Relaxed point defects in SrGeCuAgS4 (I-4)

Each is one defect in a periodic cell, named by the atoms that it adds and removes. Nearby atoms may have rearranged, and its site needn't be the most stable one. Unless it was free, the lattice is the bulk crystal's, which may come from another functional.

Cu in place of one Sr atom (Ag6Cu7Ge6S24Sr5, charge -2, atomic moments summing to 0.6 μB), relaxed in r2SCAN:
48
Lattice="-6.5383 0 7.9995 -6.5383 0 -7.9995 -3.2691 -9.8074 -3.9998" pbc="T T T"
S -8.564 -8.307 -9.052
S -8.33 -4.463 -6.739
S -11.116 -8.688 -6.615
Cu -13.066 -9.779 -6.136
Cu -6.464 -3.273 -6.117
Cu -6.505 -9.781 -6.013
Ag -9.738 -6.509 -5.887
S -11.872 -5.173 -5.281
S -7.715 -7.976 -5.206
S -5.275 -5.224 -5.231
S -7.607 -1.397 -5.226
Sr -9.761 -3.333 -4.1
Ge -6.458 -6.636 -3.971
Ge -13.034 -6.517 -3.943
Ge -6.43 -0.019 -3.924
Ag -14.692 -9.516 -3.235
S -5.033 -7.903 -2.768
S -11.666 -7.733 -2.718
S -7.864 -5.433 -2.724
S -14.409 -5.343 -2.661
S -5.029 -1.262 -2.702
Cu -9.849 -6.436 -2.169
Ag -6.836 -9.797 -2.016
Cu -3.222 -6.567 -2.023
Ag -6.495 -3.306 -1.933
S -4.564 -4.86 -1.276
S -10.96 -4.569 -1.346
S -8.577 -1.916 -1.272
S -8.692 -8.328 -1.242
S -1.866 -1.528 -1.035
Ag -12.533 -1.892 -0.737
Ge -3.174 -3.289 -0.156
Sr -12.971 -6.444 -0.06
Sr -6.495 -6.635 0.044
Ge -9.676 -3.374 -0.001
Sr -6.573 -0.056 0.093
Cu -1.295 -0.289 0.721
S -11.272 -8.6 1.086
S -8.321 -4.567 1.275
S -4.608 -2.172 1.255
S -11.035 -2.194 1.359
Cu -6.508 -3.256 1.968
Ag -9.9 -6.883 2.405
S -7.71 -1.422 2.697
S -7.691 -7.956 2.813
Sr -9.701 -3.347 4.023
Ge -6.561 -0.023 3.963
S -4.972 -1.182 5.029

Cu in place of one Ge atom (Ag6Cu7Ge5S24Sr6, charge -3), relaxed in r2SCAN:
48
Lattice="-6.5383 0 7.9995 -6.5383 0 -7.9995 -3.2691 -9.8074 -3.9998" pbc="T T T"
S -8.537 -8.395 -9.152
Sr -6.555 -0.012 -7.441
S -11.29 -8.571 -6.747
S -8.466 -4.546 -6.726
Ag -9.758 -6.672 -6.512
Cu -13.126 -9.693 -6.022
Cu -6.611 -3.263 -5.879
S -7.608 -7.972 -5.289
S -11.96 -5.113 -5.334
S -5.344 -5.142 -5.226
S -7.833 -1.473 -5.177
Sr -9.823 -3.29 -4.095
Ge -6.517 -6.568 -3.978
Ge -13.065 -6.523 -4.025
Sr -3.271 -3.229 -3.941
Cu -6.551 -0.047 -3.931
S -11.586 -7.709 -2.869
S -14.365 -5.281 -2.714
S -7.916 -5.329 -2.75
S -5.059 -1.284 -2.74
S -5.163 -7.658 -2.602
Ag -6.579 -3.208 -2.352
Cu -9.811 -6.483 -2.082
Ag -13.015 -3.17 -2.103
Cu -3.246 -0.121 -1.975
Ag -13.091 -9.739 -1.83
Cu -3.135 -6.556 -1.777
S -8.612 -8.351 -1.278
S -4.369 -4.669 -1.315
S -8.756 -1.88 -1.332
S -11.028 -4.683 -1.249
S -1.935 -1.843 -1.091
Sr -6.565 -0.018 -0.445
Ge -9.811 -9.778 -0.073
Sr -13.088 -6.587 -0.052
Sr -6.482 -6.537 0.041
Ge -9.845 -3.276 -0.006
Ge -3.255 -3.263 -0.002
S -11.205 -8.658 1.223
S -8.426 -4.462 1.224
S -4.723 -2.091 1.179
S -11.181 -2.167 1.378
Cu -6.583 -3.239 1.932
Ag -9.859 -6.579 2.102
Ag -3.285 -0.047 2.204
S -7.742 -1.356 2.658
S -7.864 -7.941 2.891
S -5.104 -1.149 5.133

Cu in place of one Ge atom (Ag6Cu7Ge5S24Sr6, charge -2, atomic moments summing to 0.8 μB), relaxed in r2SCAN:
48
Lattice="-6.5383 0 7.9995 -6.5383 0 -7.9995 -3.2691 -9.8074 -3.9998" pbc="T T T"
S -8.553 -8.36 -9.106
Sr -6.554 -0.003 -7.535
S -11.325 -8.596 -6.829
S -8.48 -4.535 -6.719
Ag -9.752 -6.705 -6.531
Cu -13.13 -9.696 -6.002
Cu -6.624 -3.301 -5.907
S -7.634 -7.967 -5.287
S -11.966 -5.131 -5.35
S -5.336 -5.163 -5.244
S -7.802 -1.515 -5.122
Sr -9.851 -3.324 -4.067
Ge -6.513 -6.572 -3.984
Ge -13.061 -6.526 -4.018
Cu -6.549 -0.041 -3.952
S -11.59 -7.712 -2.851
S -5.039 -1.268 -2.809
S -14.378 -5.299 -2.705
S -7.905 -5.335 -2.749
S -5.153 -7.666 -2.617
Ag -6.574 -3.187 -2.322
Ag -13.051 -3.177 -2.083
Cu -9.8 -6.491 -2.043
Cu -3.252 -0.111 -1.981
Ag -13.105 -9.734 -1.825
Cu -3.145 -6.521 -1.739
S -8.609 -8.377 -1.29
S -11.013 -4.659 -1.269
S -4.393 -4.637 -1.319
S -8.724 -1.86 -1.312
S -1.964 -1.825 -1.087
Sr -6.554 -0.007 -0.346
Ge -9.805 -9.785 -0.061
Sr -13.045 -6.551 -0.028
Sr -6.515 -6.502 -0.008
Ge -9.846 -3.253 -0.009
Ge -3.268 -3.256 0.004
S -11.198 -8.655 1.237
S -8.44 -4.457 1.218
S -4.723 -2.081 1.195
S -11.197 -2.153 1.368
Cu -6.593 -3.247 1.95
Ag -9.817 -6.574 2.032
Ag -3.24 -0.054 2.213
S -7.742 -1.356 2.67
S -7.842 -7.962 2.9
Sr -9.783 -3.268 4.019
S -5.11 -1.163 5.153

Ge in place of one S atom (Ag6Cu6Ge7S23Sr6, charge -2), relaxed in r2SCAN:
48
Lattice="-6.5383 0 7.9995 -6.5383 0 -7.9995 -3.2691 -9.8074 -3.9998" pbc="T T T"
S -8.592 -8.454 -9.242
Sr -6.565 -6.573 -7.979
S -11.275 -8.679 -6.763
S -8.334 -4.508 -6.625
Cu -6.506 -3.264 -5.957
Ge -7.759 -7.939 -5.362
S -11.924 -5.166 -5.274
S -7.714 -1.382 -5.339
Ag -9.925 -6.748 -5.19
S -5.188 -4.971 -5.082
Sr -3.369 -9.783 -3.951
Ge -13.139 -6.545 -4.022
Ge -6.479 -6.496 -3.996
Sr -9.707 -3.297 -4.014
Ge -6.583 -0.022 -4.024
Ag -7.037 -9.404 -3.2
S -5.173 -1.23 -2.762
S -11.77 -7.733 -2.729
S -5.021 -7.623 -2.657
S -7.794 -5.275 -2.578
Cu -9.761 -6.555 -2.263
Ag -6.413 -3.261 -2.072
Cu -9.869 0 -2.078
Cu -3.165 -6.499 -1.966
Ag -12.954 -3.281 -1.961
Cu -3.319 -0.135 -1.765
S -8.641 -8.37 -1.294
S -8.69 -1.914 -1.345
S -10.971 -4.75 -1.245
S -2.037 -1.983 -1.229
S -4.377 -4.693 -1.115
Sr -6.506 -6.578 -0.055
Ge -9.795 -9.754 -0.012
Ge -9.794 -3.315 -0.027
Sr -6.73 -0.096 -0.025
Ge -3.189 -3.329 0.137
S -8.355 -4.434 1.247
S -11.197 -2.089 1.182
S -11.241 -8.695 1.307
S -4.554 -2.093 1.396
Cu -6.503 -3.189 1.882
Ag -9.851 -0.048 1.97
Ag -9.92 -6.555 2.073
S -7.792 -7.929 2.713
S -7.722 -1.355 2.722
Sr -9.733 -3.198 4.06
S -5.137 -1.209 5.188
S -7.919 -5.316 5.263

Ge in place of one S atom (Ag6Cu6Ge7S23Sr6, charge -1, atomic moments summing to 0.6 μB), loosely relaxed in r2SCAN:
48
Lattice="-6.5383 0 7.9995 -6.5383 0 -7.9995 -3.2691 -9.8074 -3.9998" pbc="T T T"
S -8.57 -8.424 -9.174
Sr -6.551 -6.507 -7.981
S -11.273 -8.686 -6.763
S -8.362 -4.492 -6.624
Cu -6.526 -3.24 -5.997
Ag -9.915 -6.743 -5.341
S -11.909 -5.159 -5.291
S -7.706 -1.365 -5.324
Ge -7.783 -8 -5.179
S -5.19 -4.994 -5.185
Ge -13.128 -6.537 -4.044
Ge -6.405 -6.465 -4.011
Sr -9.733 -3.26 -4.017
Ge -6.558 -0.031 -3.996
Sr -3.331 -9.805 -3.94
Sr -3.219 -3.205 -3.927
Ag -7.033 -9.463 -3.071
S -11.745 -7.709 -2.749
S -5.021 -7.638 -2.654
S -7.797 -5.295 -2.651
S -5.144 -1.208 -2.71
Cu -9.734 -6.549 -2.351
Cu -9.868 -0.028 -2.11
Cu -3.165 -6.512 -1.956
Ag -12.955 -3.306 -1.998
Ag -6.438 -3.251 -1.998
Cu -3.256 -0.103 -1.724
S -8.685 -1.927 -1.373
S -8.689 -8.37 -1.278
S -10.961 -4.744 -1.28
S -2.015 -1.978 -1.224
S -4.392 -4.69 -1.135
Sr -6.516 -6.589 -0.056
Ge -9.86 -9.761 -0.006
Ge -9.795 -3.314 -0.047
Sr -6.756 -0.134 -0.013
Ge -3.202 -3.319 0.109
S -8.353 -4.432 1.222
S -11.187 -2.101 1.186
S -11.297 -8.66 1.317
S -4.57 -2.109 1.39
Cu -6.516 -3.204 1.883
Ag -9.866 -0.024 1.987
Ag -9.835 -6.558 2.094
S -7.772 -7.952 2.716
S -7.76 -1.37 2.728
S -5.199 -1.175 5.226
S -7.913 -5.331 5.263

Ge in place of one Ag atom (Ag5Cu6Ge7S24Sr6, charge +1), relaxed in r2SCAN:
48
Lattice="-6.5383 0 7.9995 -6.5383 0 -7.9995 -3.2691 -9.8074 -3.9998" pbc="T T T"
S -8.628 -8.376 -9.145
S -11.26 -8.693 -6.694
Ge -9.81 -6.55 -6.654
S -8.316 -4.368 -6.704
Cu -6.583 -9.739 -6.047
Cu -6.446 -3.204 -5.96
S -7.825 -7.834 -5.322
S -11.796 -5.257 -5.34
S -5.334 -5.132 -5.262
S -7.736 -1.394 -5.253
Ge -13.051 -6.589 -4.021
Ge -6.561 -6.497 -4.018
Sr -9.81 -3.264 -3.968
Sr -3.252 -3.277 -3.978
Ge -6.568 -0.033 -3.971
S -11.662 -7.72 -2.715
S -5.188 -7.712 -2.748
S -14.429 -5.396 -2.73
S -7.923 -5.345 -2.701
S -5.162 -1.188 -2.703
Ag -6.561 -9.789 -2.059
Ag -13.127 -3.296 -2.122
Ag -6.509 -3.289 -2.071
Ag -13.071 -9.765 -2.039
Cu -9.811 -6.509 -1.883
Cu -9.875 -0.093 -1.927
Cu -3.297 -6.554 -1.756
S -2.131 -1.85 -1.279
S -8.66 -8.428 -1.248
S -4.447 -4.683 -1.176
S -10.964 -4.611 -1.249
S -8.587 -1.871 -1.219
Sr -6.649 -6.56 -0.023
Sr -12.955 -6.499 -0.026
Ge -9.778 -3.249 0.04
Ge -3.242 -3.24 0.032
Sr -0.032 -0.021 0.004
Sr -6.531 -0.025 0.06
S -11.204 -8.633 1.3
S -8.42 -4.473 1.311
S -4.644 -2.116 1.34
S -11.157 -2.036 1.301
Ag -9.806 -6.565 2.003
Cu -6.538 -3.31 1.983
S -7.728 -7.968 2.738
S -7.727 -1.421 2.749
Ge -6.566 -0.027 4.015
S -5.183 -1.221 5.288

Ge in place of one Cu atom (Ag6Cu5Ge7S24Sr6, charge +3), loosely relaxed in r2SCAN:
48
Lattice="-6.5383 0 7.9995 -6.5383 0 -7.9995 -3.2691 -9.8074 -3.9998" pbc="T T T"
S -8.618 -8.254 -9.133
Ge -9.933 -9.755 -7.964
S -8.378 -4.485 -6.704
S -11.218 -8.558 -6.649
Cu -6.515 -9.797 -6.001
Cu -13.102 -9.75 -5.904
Cu -6.574 -3.235 -5.939
Ag -9.769 -6.54 -5.814
S -7.759 -1.289 -5.341
S -5.311 -5.073 -5.208
S -7.63 -7.928 -5.142
S -11.944 -5.169 -5.145
Ge -13.084 -6.631 -3.952
Ge -6.502 -6.44 -3.964
Sr -9.8 -3.301 -3.992
S -4.991 -7.75 -2.801
S -5.154 -1.1 -2.806
S -11.738 -7.74 -2.605
S -7.823 -5.324 -2.588
Ag -6.595 -3.123 -2.297
Cu -9.792 -6.516 -1.997
Ge -3.275 -6.539 -1.995
Ag -12.987 -3.191 -1.967
S -2.129 -1.99 -1.414
S -8.588 -8.399 -1.321
S -11.011 -4.646 -1.3
S -8.641 -1.825 -1.252
S -4.471 -4.842 -1.164
Ge -3.188 -3.325 -0.001
Ge -9.823 -3.249 -0.033
Sr -6.51 -0.013 0.012
Sr -6.699 -6.572 0.174
Sr -12.903 -6.506 0.157
S -4.702 -2.234 1.152
S -11.236 -2.066 1.245
S -11.147 -8.683 1.26
S -8.491 -4.443 1.287
Ag -9.721 -0.104 1.629
Ag -9.847 -6.556 1.879
Cu -6.565 -3.359 2.028
Ag -3.433 -0.18 2.137
S -7.64 -1.412 2.653
S -7.808 -7.954 2.829
Sr -9.801 -3.091 3.843
Ge -6.498 -0.017 3.931
S -5.071 -1.161 5.184
S -8.039 -5.35 5.259
Sr -6.573 -0.17 7.825

Ge in place of one Cu atom (Ag6Cu5Ge7S24Sr6, charge +1), relaxed in r2SCAN:
48
Lattice="-6.5383 0 7.9995 -6.5383 0 -7.9995 -3.2691 -9.8074 -3.9998" pbc="T T T"
S -8.688 -8.309 -9.335
Ge -9.895 -9.751 -8.068
Sr -6.596 -0.102 -8.008
S -8.381 -4.464 -6.76
S -11.206 -8.587 -6.726
Cu -6.564 -9.792 -6.03
Cu -6.544 -3.26 -5.979
Cu -13.006 -9.778 -5.917
Ag -9.805 -6.512 -5.934
S -7.766 -7.922 -5.277
S -7.768 -1.387 -5.302
S -11.866 -5.151 -5.232
S -5.392 -5.155 -5.175
Ge -6.618 -6.574 -3.951
Sr -9.81 -3.283 -3.967
Ge -12.996 -6.525 -3.92
S -5.155 -1.105 -2.85
S -11.652 -7.75 -2.669
Ge -3.268 -6.545 -2.722
S -7.919 -5.325 -2.666
S -5.43 -7.924 -2.612
S -14.193 -5.21 -2.553
Ag -6.503 -3.207 -2.214
Ag -12.943 -3.073 -2.019
Cu -9.813 -6.51 -1.949
S -4.4 -4.804 -1.373
S -2.131 -1.905 -1.344
S -8.632 -8.379 -1.213
S -10.964 -4.649 -1.198
S -8.585 -1.88 -1.217
Ge -3.229 -3.363 -0.083
Ge -9.8 -9.769 0.033
Ge -9.772 -3.275 0.047
Sr -6.531 -0.003 0.004
Sr -12.996 -6.544 0.072
Sr -6.6 -6.545 0.06
S -4.746 -2.251 1.108
S -11.182 -2.088 1.312
S -11.174 -8.639 1.368
S -8.437 -4.472 1.359
Ag -3.497 -0.244 1.913
Ag -9.804 -0.011 1.857
Cu -6.584 -3.298 2.07
Ag -9.811 -6.555 2.319
S -7.668 -1.372 2.751
S -7.694 -7.927 2.865
Sr -9.767 -3.173 3.947
S -5.055 -1.097 5.264
